Relaxed structures from a DFT study of a free-standing 3 nm thick (100) film of Mo (Im-3m); 19 atomic layers

They can include metastable forms, forms that only their symmetry keeps from distorting, and reference structures, such as a clean host or a free molecule. Many lattices were held, and may come from another functional.

A film (19 Mo atoms), relaxed in PBEsol:
19
Lattice="3.1541 0 0 0 3.1541 0 0 0 43.4" pbc="T T F"
Mo 0 0 7.858
Mo 1.577 1.577 9.203
Mo 0 0 10.82
Mo 1.577 1.577 12.344
Mo 0 0 13.922
Mo 1.577 1.577 15.458
Mo 0 0 17.03
Mo 1.577 1.577 18.583
Mo 0 0 20.146
Mo 1.577 1.577 21.7
Mo 0 0 23.254
Mo 1.577 1.577 24.817
Mo 0 0 26.37
Mo 1.577 1.577 27.942
Mo 0 0 29.478
Mo 1.577 1.577 31.056
Mo 0 0 32.58
Mo 1.577 1.577 34.197
Mo 0 0 35.542

A film (19 Mo atoms), relaxed in r2SCAN:
19
Lattice="3.1541 0 0 0 3.1541 0 0 0 43.4" pbc="T T F"
Mo 0 0 7.674
Mo 1.577 1.577 9.046
Mo 0 0 10.689
Mo 1.577 1.577 12.228
Mo 0 0 13.832
Mo 1.577 1.577 15.386
Mo 0 0 16.98
Mo 1.577 1.577 18.545
Mo 0 0 20.131
Mo 1.577 1.577 21.7
Mo 0 0 23.269
Mo 1.577 1.577 24.855
Mo 0 0 26.42
Mo 1.577 1.577 28.014
Mo 0 0 29.568
Mo 1.577 1.577 31.172
Mo 0 0 32.711
Mo 1.577 1.577 34.354
Mo 0 0 35.726
